Relaxed structures: amorphous SiO2/HfO2 with an oxide layer of 50% Sr and 50% Tb

Each slab has the added oxide between SiO2 below and HfO2 above. Learned potentials melted, quenched and relaxed it. DFT then relaxed only its middle, for up to 12 steps.

A slab (Hf24O106Si24Sr4Tb4), relaxed in r2SCAN:
162
Lattice="10.5 0 0 0 10.5 0 0 0 29" pbc="T T F"
O 0.8 4.905 5.141
O 2.121 7.28 5.125
O 3.674 9.359 5.43
O 4.831 1.484 5.535
O 0.813 2.128 5.486
O 10.127 7.461 5.496
O 3.021 3.514 5.602
Si 0.868 6.426 5.709
O 6.137 9.443 5.765
Si 1.425 3.586 5.889
O 0.05 10.174 5.899
Si 4.831 10.38 6.009
Si 3.241 7.932 6.097
Si 4.372 2.923 6.29
O 5.405 4.219 6.275
O 4.287 6.705 6.281
Si 9.913 8.779 6.45
O 6.742 6.724 6.518
Si 0.687 0.964 6.636
O 8.355 8.876 6.679
Si 6.857 8.357 6.761
Si 5.452 5.758 6.888
O 1.055 6.288 7.327
O 2.126 0.716 7.379
O 1.073 3.748 7.465
O 2.691 8.242 7.614
O 4.603 10.493 7.601
O 4.023 2.496 7.833
O 10.264 1.556 7.86
O 0.096 8.623 7.912
Si 3.498 0.993 8.231
Si 1.317 7.613 8.217
O 6.269 8.581 8.247
O 5.309 5.519 8.495
Si 0.381 2.865 8.619
O 9.638 3.365 9.565
O 1.544 2.52 9.694
O 3.455 0.867 9.82
O 1.443 7.313 9.793
Si 6.314 8.698 9.83
Si 5.77 5.806 9.991
O 7.351 5.585 10.278
O 5.427 9.903 10.34
O 7.833 8.883 10.356
O 5.618 7.359 10.461
O 4.831 4.839 10.872
Si 3.979 10.305 10.918
O 2.817 9.194 10.965
Si 1.669 2.95 11.248
Si 9.291 3.251 11.181
O 2.129 4.525 11.212
Si 2.08 7.785 11.223
O 3.334 6.804 11.639
O 8.033 2.461 11.744
O 9.359 4.84 11.664
Si 3.495 5.203 11.694
Si 8.086 5.79 11.71
O 0.191 2.757 11.926
Si 8.295 8.889 11.917
O 9.603 9.838 12.119
O 2.684 2.241 12.224
O 8.662 7.27 12.193
O 4.323 0.244 12.424
O 1.096 7.733 12.457
O 7.025 5.4 12.882
O 7.115 9.355 12.908
O 3.891 4.919 13.239
Tb 7.049 1.151 13.413
Si 10.11 10.384 13.597
O 1.142 0.442 13.823
Hf 3.229 1.179 13.84
Sr 5.322 7.283 13.782
Tb 10.477 6.768 14.012
O 9.117 1.069 14.08
Si 7.572 4.994 14.44
O 9.176 4.982 14.441
O 1.47 5.199 14.43
O 5.131 1.392 14.598
Sr 0.144 2.912 14.633
Si 2.965 4.681 14.577
O 10.001 9.077 14.588
O 6.95 3.536 14.821
O 2.992 3.091 14.92
O 3.253 10.04 15.15
O 6.963 6.244 15.261
O 3.896 5.52 15.636
O 6.985 10.363 15.716
Tb 1.249 9.587 16.014
Hf 5.076 10.351 16.108
Tb 5.286 3.543 16.244
O 0.154 7.316 16.232
O 5.061 8.201 16.255
Sr 8.051 8.177 16.316
O 0.58 1.168 16.527
O 4.354 1.648 16.974
Hf 4.109 6.809 17.339
O 2.343 7.887 17.59
Sr 7.765 1.079 17.738
O 9.69 5.191 17.924
O 5.345 5.326 17.858
Hf 0.752 6.432 17.877
O 2.429 5.289 17.997
O 9.671 9.915 17.983
O 6.586 3.077 18.086
O 2.335 10.331 18.173
O 5.582 10.35 18.191
Hf 0.528 1.062 18.46
Hf 3.835 1.2 18.785
O 2.033 2.334 18.941
O 9.549 2.325 18.944
O 7.616 8.055 18.938
O 4.332 7.882 19.187
O 0.507 7.73 19.447
Hf 5.87 4.271 19.482
Hf 2.405 8.845 19.522
Hf 9.402 4.176 19.554
O 4.356 2.862 19.69
Hf 2.599 4.135 19.669
Hf 5.982 9.039 19.652
Hf 9.308 8.972 19.68
O 0.715 4.914 20.126
O 7.665 4.992 20.138
O 4.15 5.28 20.218
O 4.051 10.231 20.209
O 0.647 10.259 20.155
O 7.686 10.289 20.163
O 2.417 3.858 21.784
O 5.914 3.86 21.786
O 9.416 3.854 21.788
O 2.416 9.106 21.8
O 5.915 9.107 21.8
O 9.415 9.104 21.798
O 2.417 1.132 21.987
O 5.919 1.133 21.989
O 9.417 1.127 21.992
O 2.416 6.384 21.985
O 5.921 6.384 21.989
O 9.418 6.382 21.985
Hf 0.668 0.018 22.283
Hf 4.167 0.019 22.283
Hf 7.666 0.018 22.285
Hf 0.667 5.27 22.27
Hf 4.167 5.272 22.27
Hf 7.669 5.27 22.273
Hf 2.418 2.609 23.369
Hf 5.918 2.608 23.37
Hf 9.418 2.604 23.372
Hf 2.417 7.851 23.379
Hf 5.919 7.853 23.381
Hf 9.419 7.85 23.379
O 0.67 3.899 23.74
O 4.163 3.9 23.741
O 7.663 3.897 23.742
O 0.668 1.46 23.802
O 4.168 1.461 23.8
O 7.668 1.459 23.805
O 0.667 6.704 23.8
O 4.167 6.705 23.799
O 7.673 6.704 23.803
O 0.667 9.146 23.755
O 4.166 9.146 23.755
O 7.662 9.144 23.756

A slab (Hf24O106Si24Sr4Tb4), relaxed in r2SCAN:
162
Lattice="10.5 0 0 0 10.5 0 0 0 29" pbc="T T F"
O 8.537 1.519 5.234
O 7.318 6.586 5.336
O 7.627 9.33 5.271
O 8.149 4.062 5.509
O 9.685 7.836 5.466
O 0.241 3.421 5.577
O 1.026 5.926 5.74
Si 9.214 2.897 5.893
O 5.529 4.662 5.881
Si 8.112 7.9 5.901
Si 7.677 0.293 5.965
O 2.837 4.144 6.128
Si 7.079 5.138 6.071
Si 0.442 7.311 6.319
O 6.146 0.677 6.399
Si 1.261 4.443 6.378
O 1.574 8.473 6.585
Si 4.309 4.074 6.807
O 4.557 2.524 7.119
O 8.451 0.153 7.383
O 9.367 2.627 7.491
O 7.882 7.853 7.522
Si 5.653 1.527 7.718
O 7.405 5.312 7.662
O 10.353 6.924 7.77
O 3.285 7.091 7.883
O 0.984 4.418 7.998
Si 2.449 8.462 7.968
O 4.376 4.827 8.241
Si 8.473 1.536 8.251
O 7.002 2.208 8.321
O 3.362 9.729 8.316
O 2.259 1.797 8.516
Si 7.291 6.694 8.511
O 5.745 7.101 8.659
Si 4.351 6.326 8.817
O 4.861 1.014 9.025
Si 3.276 0.651 9.088
Si 1.5 3.193 9.079
O 1.416 8.469 9.192
Si 0.331 7.284 9.333
O 8.781 1.309 9.812
O 2.736 3.921 9.923
O 7.932 6.413 9.915
O 1.1 6.029 9.989
O 0.469 2.813 10.191
O 3.754 6.209 10.363
O 8.214 3.829 10.509
O 9.884 7.848 10.505
O 3.02 0.416 10.662
Si 2.351 5.325 10.693
Si 8.172 2.235 11.072
Si 7.884 5.274 11.106
Sr 5.055 3.403 11.158
O 6.669 1.889 11.438
O 6.413 5.334 11.73
O 9.042 5.881 12.104
Si 9.636 7.418 12.062
Si 3.38 0.137 12.202
O 1.937 4.872 12.165
O 9.152 2.222 12.345
Tb 0.642 2.799 12.352
O 8.443 8.447 12.571
O 4.893 10.121 12.574
Sr 5.694 7.379 12.725
O 3.278 1.685 12.826
O 2.346 9.615 12.826
O 0.394 7.513 13.05
O 3.788 6.174 13.504
O 4.608 3.59 13.825
O 0.836 1.162 14.016
O 7.139 10.232 13.989
Si 8.311 9.092 14.079
Si 5.523 10.202 14.129
Tb 1.615 6.001 14.159
Si 3.872 2.206 14.278
O 0.532 3.989 14.406
Si 4.448 5.114 14.505
Hf 1.234 9.648 14.468
O 5.035 1.149 14.754
O 5.982 5.526 14.794
O 9.707 9.494 14.757
O 4.979 8.912 14.896
O 7.71 7.911 14.987
O 1.856 7.883 15.387
Hf 0.658 2.432 15.523
O 2.826 2.392 15.461
Sr 7.314 3.436 15.641
O 3.407 4.949 15.733
O 9.266 1.855 15.934
O 2.487 10.329 15.903
Hf 6.598 6.861 16.302
O 8.456 5.642 16.44
Hf 3.403 8.584 16.631
O 4.606 7 16.769
Sr 9.548 8.081 16.971
O 5.363 2.969 17.195
Tb 3.797 1.399 17.366
O 0.447 2.904 17.587
O 6.236 5.361 17.643
O 0.446 6.206 17.582
O 4.754 9.887 17.573
O 10.469 10.203 17.632
Hf 4.218 4.897 17.672
Hf 9.306 1.345 17.895
O 7.121 8.008 17.929
Hf 9.457 4.875 18.019
O 8.337 3.171 18.143
O 2.249 8.488 18.329
O 7.6 0.518 18.425
O 3.066 3.365 18.371
O 3.156 5.988 18.884
O 2.392 0.966 19.026
Hf 6.079 9.84 19.047
Tb 6.439 2.854 19.16
Hf 1.121 9.926 19.243
O 8.413 5.868 19.288
Hf 1.393 6.6 19.275
Hf 1.479 2.805 19.354
Hf 6.549 6.451 19.371
O 5.24 1.075 19.704
O 0.406 4.654 19.722
O 10.43 1.28 19.752
O 5.383 4.738 19.8
O 0.127 8.194 19.817
O 5.406 8.114 19.855
O 6.546 2.926 21.436
O 6.544 6.43 21.439
O 6.543 9.937 21.435
O 1.298 2.921 21.457
O 1.297 6.426 21.46
O 1.298 9.928 21.458
O 4.017 2.928 21.64
O 9.271 2.923 21.644
O 4.014 6.43 21.636
O 9.271 6.426 21.647
O 4.014 9.929 21.638
O 9.271 9.925 21.642
Hf 5.134 1.179 21.919
Hf 10.389 1.174 21.939
Hf 5.133 4.679 21.92
Hf 10.386 4.674 21.942
Hf 5.131 8.181 21.918
Hf 10.387 8.177 21.941
Hf 2.553 2.925 23.039
Hf 7.794 2.924 23.025
Hf 2.553 6.427 23.039
Hf 7.794 6.427 23.026
Hf 2.553 9.927 23.04
Hf 7.794 9.928 23.023
O 1.258 1.179 23.416
O 6.502 1.183 23.395
O 1.256 4.676 23.416
O 6.501 4.681 23.393
O 1.257 8.178 23.416
O 6.502 8.186 23.389
O 3.702 1.176 23.456
O 8.944 1.173 23.458
O 3.7 4.678 23.454
O 8.94 4.674 23.457
O 3.701 8.177 23.455
O 8.941 8.177 23.459

A slab (Hf24O106Si24Sr4Tb4), relaxed in r2SCAN:
162
Lattice="10.5 0 0 0 10.5 0 0 0 29" pbc="T T F"
O 0.289 7.352 5.208
O 8.168 8.371 5.207
O 5.524 9.154 5.338
O 7.539 0.433 5.367
O 8.546 5.795 5.416
O 2.95 8.216 5.413
O 7.878 3.098 5.742
Si 9.219 7.242 5.741
Si 7.068 9.426 5.809
O 3.415 0.221 6.069
O 9.895 1.526 6.136
O 10.325 4.081 6.113
Si 1.636 7.568 6.135
Si 4.06 9.236 6.068
Si 8.265 1.59 6.244
Si 8.732 4.411 6.235
O 1.94 2.366 6.262
Si 0.412 2.685 6.678
O 2.099 6.208 6.908
Si 2.875 1.327 7.113
O 1.203 8.597 7.325
O 9.375 7.399 7.359
O 7.112 9.356 7.441
O 4.313 8.902 7.619
O 7.849 1.303 7.823
O 4.19 2.051 7.759
O 8.316 4.594 7.779
Si 10.303 8.498 8.122
O 9.588 9.929 8.072
O 1.874 0.763 8.303
O 0.317 2.795 8.307
O 5.764 4.244 8.308
O 3.12 4.274 8.333
Si 2.657 5.803 8.382
Si 8.041 10.284 8.408
Si 4.426 3.384 8.661
O 3.954 6.67 8.838
Si 7.247 4.321 8.99
Si 4.557 8.187 9.03
Si 0.954 1.666 9.294
O 1.429 5.901 9.44
O 10.414 8.064 9.648
O 6.03 7.981 9.662
O 7.418 3.044 9.983
O 7.416 5.566 10.003
O 8.089 10.046 10.001
O 3.971 9.336 10.055
O 10.273 1.059 10.22
O 4.394 3.075 10.244
O 5.915 0.915 10.301
O 1.92 2.335 10.409
Si 0.5 6.787 10.416
O 9.801 5.852 11.01
Si 4.855 10.368 10.98
Si 9.134 0.225 11.08
Si 6.791 2.059 11.139
Si 3.332 2.39 11.294
Si 8.201 6.039 11.323
Si 6.258 7.928 11.289
O 1.392 7.393 11.587
O 7.874 7.614 11.591
O 3.736 0.839 11.651
O 8.149 1.342 11.802
O 5.827 9.417 11.919
O 5.519 6.779 12.042
O 9.825 9.848 12.2
Sr 0.471 3.258 12.334
O 6.036 2.601 12.422
O 2.978 3.302 12.518
O 7.859 5.123 12.63
Sr 4.757 4.922 13.127
Si 1.661 6.918 13.082
O 1.019 5.403 13.262
O 3.173 7.157 13.425
O 0.699 1.615 14.049
Tb 0.459 9.96 14.06
O 9.202 3.461 14.178
Si 8.057 4.599 14.184
O 0.662 7.669 14.174
Sr 6.922 1.597 14.515
Sr 7.123 7.851 14.65
O 6.722 4.021 14.895
O 8.733 5.891 14.964
Hf 0.312 5.766 15.125
O 5.397 6.418 15.152
Tb 3.681 7.752 15.48
O 2.226 9.758 15.462
O 9.445 0.131 15.551
Hf 10.179 2.229 15.613
O 5.416 9.375 15.6
O 2.253 5.896 15.657
O 0.501 4.041 16.151
Tb 5.644 4.903 16.813
O 8.612 2.697 16.899
O 0.791 1.427 17.145
O 7.666 8.564 17.071
O 0.236 6.445 17.239
O 7.283 0.605 17.319
O 4.13 0.929 17.287
Hf 2.252 10.402 17.276
O 3.995 6.31 17.389
Hf 2.199 5.112 17.515
O 7.454 5.838 17.503
Hf 5.628 9.947 17.453
Hf 9.053 9.946 17.534
O 3.557 3.684 17.645
Tb 9.304 4.678 17.78
O 3.549 8.907 17.793
O 0.638 9.24 17.862
O 5.978 3.224 18.397
O 0.985 3.985 18.665
Hf 7.558 2.091 18.79
Hf 7.461 7.317 18.845
Hf 4.22 2.189 18.856
Hf 0.273 7.532 18.948
O 5.827 8.586 18.934
Hf 0.392 2.186 19.042
Hf 4.158 7.386 19.022
O 9.068 8.611 19.125
O 9.272 0.74 19.196
O 2.282 1.119 19.317
O 2.185 6.464 19.264
O 5.75 0.868 19.406
O 9.098 3.283 19.445
O 9.267 6.164 19.447
O 5.708 6.125 19.453
O 0.481 2.04 21.056
O 3.981 2.045 21.057
O 7.478 2.042 21.056
O 0.483 7.29 21.053
O 3.974 7.293 21.052
O 7.481 7.29 21.053
O 0.48 4.762 21.243
O 3.979 4.767 21.247
O 7.481 4.765 21.247
O 0.48 10.014 21.244
O 3.981 10.019 21.248
O 7.48 10.015 21.245
Hf 2.231 0.635 21.539
Hf 5.731 0.635 21.54
Hf 9.231 0.632 21.538
Hf 2.229 5.884 21.535
Hf 5.73 5.882 21.535
Hf 9.232 5.882 21.536
Hf 0.48 3.298 22.638
Hf 3.98 3.299 22.64
Hf 7.48 3.297 22.639
Hf 0.48 8.547 22.636
Hf 3.979 8.547 22.636
Hf 7.48 8.547 22.635
O 2.23 2.007 23.011
O 5.731 2.008 23.012
O 9.23 2.006 23.007
O 2.23 7.256 23.009
O 5.726 7.257 23.003
O 9.232 7.256 23.006
O 2.228 4.449 23.065
O 5.729 4.449 23.065
O 9.232 4.448 23.066
O 2.229 9.698 23.065
O 5.731 9.697 23.065
O 9.229 9.697 23.064

A slab (Hf24O106Si24Sr4Tb4), relaxed in r2SCAN:
162
Lattice="10.5 0 0 0 10.5 0 0 0 29" pbc="T T F"
O 8.62 4.161 5.098
O 5.714 4.137 5.29
O 0.747 5.16 5.256
O 2.702 7.331 5.383
O 5.277 7.773 5.57
O 3.892 2.138 5.718
O 7.341 6.293 5.707
Si 7.195 4.681 5.768
Si 10.064 4.243 5.918
O 3.81 9.864 5.895
O 3.202 4.806 6.006
Si 2.022 5.938 5.973
Si 4.367 3.67 6.141
Si 3.845 8.242 6.138
O 0.061 2.708 6.267
Si 6.628 7.547 6.424
O 7.486 8.92 6.356
O 9.301 0.423 6.536
Si 3.911 0.792 6.676
Si 8.727 9.537 7.187
O 7.202 4.192 7.306
O 9.757 8.275 7.269
Si 9.943 1.676 7.391
O 9.688 4.899 7.369
O 1.394 6.51 7.355
O 2.667 0.768 7.687
O 5.21 1.019 7.672
O 4.679 3.568 7.73
O 3.847 7.892 7.742
O 6.277 7.185 7.991
Si 0.535 7.675 8.076
Si 8.517 4.153 8.226
O 8.979 2.593 8.343
O 1.433 8.998 8.32
O 0.371 0.977 8.522
O 8.257 10.079 8.638
Si 1.675 0.043 8.724
Si 5.148 2.332 8.659
Si 4.896 7.31 8.848
O 6.159 3.377 9.547
O 4.767 5.845 9.531
O 10.418 7.089 9.464
O 8.709 4.932 9.614
O 4.856 8.486 9.907
O 4.449 1.672 9.973
Si 10.136 5.635 10.123
O 0.989 4.846 10.205
O 2.042 0.262 10.294
Si 8.319 9.968 10.29
Si 5.456 4.619 10.384
O 7.893 0.961 10.812
O 9.739 9.509 10.834
O 7.239 8.848 10.921
O 6.652 5.231 11.34
Si 5.651 8.821 11.26
O 4.301 4.13 11.395
Si 4.852 1.338 11.52
O 9.495 5.87 11.636
Si 1.858 1.088 11.707
O 5.263 10.304 11.659
O 1.267 2.553 11.834
Tb 2.231 4.549 11.915
O 2.229 7.35 11.923
Si 8.145 4.976 11.985
O 8.389 3.372 12.087
Si 7.703 1.846 12.174
O 6.064 2.22 12.161
O 3.424 1.369 12.321
Tb 0.375 8.5 12.296
O 5.04 7.775 12.357
O 1.356 10.477 12.804
Si 3.502 7.394 12.951
O 3.592 5.85 13.425
O 8.273 1.099 13.456
O 7.797 5.609 13.464
Tb 5.521 4.669 13.732
O 9.543 7.681 13.935
O 3.254 8.508 14.127
Tb 3.137 0.192 14.34
O 5.216 0.557 14.302
Si 8.948 6.259 14.525
O 9.994 5.089 14.848
O 6.731 3.242 14.88
O 3.996 3.314 14.851
Sr 8.369 9.715 15.037
Sr 9.06 2.709 15.211
Hf 5.529 1.878 15.636
O 5.317 5.681 15.741
O 8.034 6.592 15.834
O 10.236 0.499 16.002
O 2.468 6.037 16.258
O 3.66 0.951 16.402
Hf 3.605 4.501 16.406
Sr 4.036 7.708 16.357
O 7.028 0.794 16.5
Sr 0.237 5.434 17.235
Hf 6.959 5.542 17.212
O 2.089 3.73 17.545
O 5.313 3.787 17.506
O 8.401 3.929 17.47
O 1.846 9.315 17.726
O 8.788 9.247 17.789
Hf 0.011 0.025 17.85
O 5.834 6.968 18.066
O 5.201 9.748 18.07
Hf 3.3 0.281 18.232
Hf 7.233 0.147 18.354
O 8.274 6.396 18.549
O 1.44 1.24 18.624
O 9.069 1.258 18.623
O 3.435 7.18 18.994
O 0.27 6.979 19.099
O 3.787 1.843 19.308
O 6.719 1.792 19.316
Hf 8.592 3.119 19.275
Hf 1.931 3.048 19.37
Hf 8.973 7.95 19.398
Hf 5.13 8.2 19.417
Hf 5.251 3.238 19.451
Hf 1.795 8.144 19.453
O 0.008 3.834 19.706
O 3.523 4.275 19.949
O 6.983 4.292 19.906
O 7.089 9.161 19.869
O 0.049 9.449 19.877
O 3.455 9.542 19.96
O 5.267 2.986 21.548
O 1.769 2.981 21.551
O 8.776 2.981 21.55
O 1.772 8.23 21.558
O 5.271 8.235 21.556
O 8.78 8.229 21.559
O 5.269 0.26 21.748
O 5.272 5.513 21.743
O 8.773 5.509 21.748
O 1.768 0.258 21.753
O 8.772 0.256 21.752
O 1.77 5.508 21.751
Hf 0.022 4.396 22.036
Hf 3.521 4.398 22.032
Hf 7.021 4.399 22.031
Hf 0.021 9.644 22.044
Hf 3.518 9.646 22.041
Hf 7.02 9.647 22.04
Hf 1.769 1.735 23.138
Hf 5.268 1.736 23.132
Hf 8.77 1.733 23.137
Hf 1.772 6.981 23.143
Hf 5.273 6.982 23.138
Hf 8.774 6.98 23.142
O 0.019 3.029 23.512
O 3.518 3.031 23.507
O 7.018 3.03 23.502
O 0.025 8.276 23.521
O 3.52 8.278 23.515
O 7.023 8.278 23.512
O 0.018 0.588 23.567
O 3.52 0.59 23.563
O 7.018 0.589 23.561
O 0.021 5.834 23.564
O 3.525 5.835 23.56
O 7.022 5.836 23.559

A slab (Hf24O106Si24Sr4Tb4), relaxed in r2SCAN:
162
Lattice="10.5 0 0 0 10.5 0 0 0 29" pbc="T T F"
O 6.755 5.609 5.331
O 3.919 6.022 5.321
O 9.316 6.219 5.338
O 10.026 8.776 5.337
O 8.464 3.611 5.505
O 1.366 6.71 5.503
O 8.96 0.891 5.72
Si 8.218 5.173 5.904
Si 10.4 7.28 5.905
O 2.693 2.35 6.018
Si 5.292 5.45 6.004
O 5.055 3.831 6.072
O 0.951 0.298 6.185
Si 9.948 10.167 6.188
Si 8.991 2.382 6.424
Si 2.692 6.386 6.355
O 4.995 1.237 6.712
Si 4.161 2.634 6.689
O 0.071 2.704 6.697
Si 1.38 1.749 6.783
O 3.12 7.67 7.249
O 5.299 9.043 7.323
O 2.547 5.173 7.448
O 5.401 6.365 7.371
O 8.339 5.241 7.523
O 10.437 7.407 7.536
O 9.418 9.768 7.686
Si 5.199 0.071 7.838
O 8.08 2.36 7.778
Si 4.609 7.704 7.906
O 3.86 3.095 8.212
O 1.715 1.569 8.347
O 6.625 0.3 8.546
Si 9.597 8.398 8.536
O 3.906 0.121 8.817
Si 3.162 4.442 8.776
O 8.208 7.57 8.805
Si 8.342 5.941 8.964
Si 7.697 1.441 9.075
Si 2.67 0.972 9.49
O 4.89 7.585 9.5
O 9.059 0.799 9.681
O 1.786 4.316 9.684
O 4.259 5.121 9.708
O 9.587 5.158 9.723
O 6.922 5.671 9.771
O 10.423 8.596 9.895
Si 5.423 6.169 10.14
O 1.376 0.343 10.265
O 7.053 2.354 10.273
O 3.384 1.993 10.512
Si 0.319 4.27 10.461
Si 10.395 1.018 10.602
O 10.495 2.651 10.68
Si 0.172 8.879 11.504
O 5.223 6.25 11.74
O 10.123 10.44 11.828
Si 6.743 2.48 11.876
O 0.483 4.94 11.897
O 1.758 8.591 11.9
Si 3.779 1.731 12.072
O 5.425 1.57 12.212
O 9.732 7.907 12.337
O 3.151 0.285 12.409
O 6.39 3.993 12.377
Sr 2.769 5.276 12.702
O 7.947 1.95 12.811
O 3.338 2.935 12.99
Si 6.01 5.494 12.991
Si 2.648 9.389 13.054
Tb 9.527 5.935 13.399
O 7.317 6.306 13.363
O 3.872 8.606 13.735
Sr 7.959 8.947 13.765
O 4.884 5.338 14.139
O 1.471 9.709 14.174
Hf 8.844 2.086 14.612
O 1.143 5.813 14.601
O 0.459 2.226 14.742
O 9.31 4.153 14.778
Sr 5.073 2.655 14.87
O 9.049 0.167 15.136
O 9.253 7.328 15.088
O 3.664 0.542 15.268
Hf 1.722 0.811 15.426
O 6.472 9.678 15.549
Hf 0.691 4.133 15.618
Tb 0.764 7.95 15.609
O 2.897 3.768 15.691
Hf 4.553 9.216 15.728
O 7.391 2.22 15.908
O 2.966 7.882 16.231
Tb 4.16 5.837 16.293
O 5.826 4.447 16.723
Sr 7.837 6.049 16.728
Hf 7.946 0.005 16.948
O 5.595 7.408 16.915
O 1.208 10.131 16.853
O 1.629 2.261 17.208
Si 3.017 3.137 17.224
O 0.09 4.752 17.309
O 4.309 2.217 17.433
O 4.272 9.65 17.696
O 9.47 1.043 17.797
O 0.64 7.796 17.756
Hf 6.552 2.979 17.899
O 6.492 0.908 17.964
O 3.119 4.525 18.044
O 8.355 8.861 18.026
Hf 2.276 9.046 18.243
O 8.207 3.773 18.446
Hf 0.607 1.117 18.814
O 3.362 7.493 18.904
Hf 5.314 7.95 18.872
O 2.665 0.47 19.044
O 8.73 6.301 18.985
Hf 4.703 0.83 19.144
Hf 9.851 4.614 19.202
Hf 9.752 7.954 19.174
O 0.584 9.64 19.63
O 5.604 2.632 19.688
O 0.516 2.881 19.715
O 5.509 6.211 19.722
O 0.749 6.128 19.82
O 5.719 9.69 19.802
Tb 3.159 5.565 19.876
O 4.466 0.98 21.391
O 9.717 0.985 21.388
O 4.47 4.481 21.391
O 9.72 4.486 21.39
O 4.472 7.986 21.394
O 9.724 7.978 21.391
O 1.741 0.98 21.584
O 6.991 0.981 21.587
O 1.745 4.481 21.586
O 6.995 4.482 21.585
O 1.75 7.98 21.585
O 6.997 7.979 21.587
Hf 0.627 2.731 21.872
Hf 5.877 2.731 21.875
Hf 0.629 6.231 21.875
Hf 5.881 6.23 21.875
Hf 0.63 9.729 21.871
Hf 5.878 9.729 21.876
Hf 3.213 0.979 22.973
Hf 8.462 0.981 22.973
Hf 3.213 4.478 22.975
Hf 8.464 4.481 22.974
Hf 3.216 7.979 22.976
Hf 8.466 7.979 22.975
O 4.504 2.73 23.343
O 9.755 2.733 23.341
O 4.507 6.228 23.344
O 9.758 6.23 23.347
O 4.507 9.731 23.349
O 9.757 9.733 23.339
O 2.064 2.728 23.401
O 7.314 2.732 23.402
O 2.066 6.231 23.405
O 7.317 6.23 23.404
O 2.065 9.728 23.4
O 7.316 9.729 23.401

A slab (Hf24O106Si24Sr4Tb4), relaxed in r2SCAN:
162
Lattice="10.5 0 0 0 10.5 0 0 0 29" pbc="T T F"
O 9.346 1.275 5.14
O 10.116 6.56 5.125
O 10.09 9.16 5.056
O 9.196 4.045 5.272
O 2.081 8.043 5.365
Si 0.441 7.893 5.637
O 7.469 5.895 5.806
Si 9.2 10.285 5.832
Si 9.087 5.543 5.917
O 7.614 9.796 5.928
O 4.703 9.292 5.956
O 5.853 1.203 6.122
Si 9.341 2.633 6.061
O 4.55 5.86 6.112
Si 3.198 8.731 6.438
Si 6.062 10.117 6.467
O 5.995 3.833 6.583
Si 6.083 5.442 6.579
O 8.076 2.392 7.04
O 0.166 2.857 6.963
O 2.293 9.936 7.032
Si 6.465 2.39 7.065
O 10.027 10.475 7.237
Si 3.392 6.002 7.314
O 0.282 7.858 7.279
O 1.754 5.787 7.38
O 9.614 5.577 7.494
O 3.493 7.612 7.59
Si 1.002 10.329 7.931
O 6.267 6.156 8.022
Si 0.398 6.431 8.089
O 6.15 9.936 8.084
O 3.85 4.76 8.283
O 1.461 1.271 8.513
Si 0.568 2.601 8.505
O 6.029 2.026 8.583
O 8.1 7.976 8.847
O 1.607 3.737 8.979
Si 5.665 0.564 9.187
Si 6.968 6.974 9.273
O 0.838 9.46 9.286
Si 3.047 4.181 9.534
O 4.053 0.499 9.616
O 0.484 6.339 9.68
O 10.103 2.407 9.805
O 5.74 7.788 10.135
O 3.891 3.047 10.284
Sr 2.645 8.228 10.254
Sr 9.024 9.512 10.283
O 7.526 5.882 10.389
O 6.55 0.428 10.527
O 2.723 5.414 10.552
Si 3.479 1.559 10.805
Si 1.135 5.574 11.025
O 1.899 1.692 11.183
Si 0.402 2.485 11.281
O 0.639 4.112 11.5
Si 5.478 7.956 11.766
Si 7.852 6.391 11.911
O 8.868 7.648 11.912
O 4.414 1.099 12.042
Si 5.967 0.478 12.112
O 1.131 6.705 12.114
O 3.95 7.71 12.102
O 10.053 1.814 12.414
O 5.945 9.377 12.379
O 6.334 6.765 12.496
O 8.434 5.276 12.941
O 6.887 1.319 13.04
Tb 10.263 7.287 13.748
Sr 4.094 6.068 13.866
Tb 8.759 1.601 14.186
O 8.788 9.921 14.352
O 8.057 7.337 14.69
O 1.848 7.013 14.835
Hf 8.02 5.22 14.915
O 2.394 9.714 14.926
O 7.572 3.325 15.17
O 10.003 5.535 15.317
Si 8.463 8.764 15.412
O 6.057 5.59 15.55
O 4.292 7.796 15.453
Si 2.733 8.292 15.505
O 10.231 2.109 15.909
O 10.012 8.335 15.924
Sr 2.156 1.203 16.164
O 7.283 9.015 16.473
Hf 0.689 6.449 16.698
Hf 6.065 7.418 16.734
O 3.695 3.045 16.768
Tb 5.824 3.659 16.806
O 2.117 8.073 17.05
Hf 9.639 2.456 17.729
O 7.976 3.758 17.846
O 7.309 6.454 17.888
O 9.08 0.585 17.985
O 1.738 5.335 17.988
O 10.001 6.815 18.132
Tb 10.358 9.136 18.098
O 1.682 0.002 18.241
O 4.78 7.686 18.185
O 4.46 10.407 18.237
O 4.783 4.908 18.317
Hf 3.062 3.871 18.531
O 0.929 2.628 18.621
Hf 3.146 8.895 18.802
O 6.058 2.459 18.944
Si 7.369 3.375 19.359
O 1.224 8.209 19.495
O 8.685 8.738 19.454
O 3.297 2.271 19.746
Hf 8.34 6.747 19.67
Hf 4.9 0.936 19.802
O 8.574 2.378 19.783
Hf 4.99 6.36 19.848
Hf 8.431 0.266 19.925
Hf 1.576 1.105 19.916
Hf 1.403 6.322 19.981
O 6.953 4.664 20.243
O 3.374 7.461 20.21
O 3.046 4.961 20.338
O 6.592 7.31 20.344
O 10.366 0.039 20.397
O 10.116 5.481 20.376
O 3.157 10.283 20.43
O 6.555 10.414 20.409
O 1.434 0.987 22.059
O 4.946 0.982 22.063
O 8.446 0.987 22.061
O 1.429 6.235 22.056
O 4.945 6.232 22.058
O 8.433 6.237 22.059
O 1.434 3.711 22.25
O 4.937 3.706 22.247
O 1.44 8.961 22.245
O 8.435 3.71 22.252
O 4.942 8.959 22.251
O 8.441 8.96 22.256
Hf 3.186 4.825 22.537
Hf 6.686 4.829 22.542
Hf 10.184 4.83 22.54
Hf 3.191 10.078 22.543
Hf 6.693 10.077 22.545
Hf 10.19 10.082 22.543
Hf 1.435 2.244 23.641
Hf 4.938 2.244 23.642
Hf 8.438 2.244 23.642
Hf 1.437 7.495 23.636
Hf 4.94 7.491 23.64
Hf 8.439 7.492 23.643
O 3.188 0.953 24.01
O 6.694 0.954 24.014
O 10.191 0.953 24.017
O 3.187 6.202 24.002
O 6.688 6.202 24.015
O 10.184 6.203 24.012
O 3.187 3.393 24.067
O 6.684 3.395 24.071
O 10.185 3.396 24.069
O 3.188 8.642 24.068
O 6.688 8.644 24.073
O 10.193 8.645 24.069
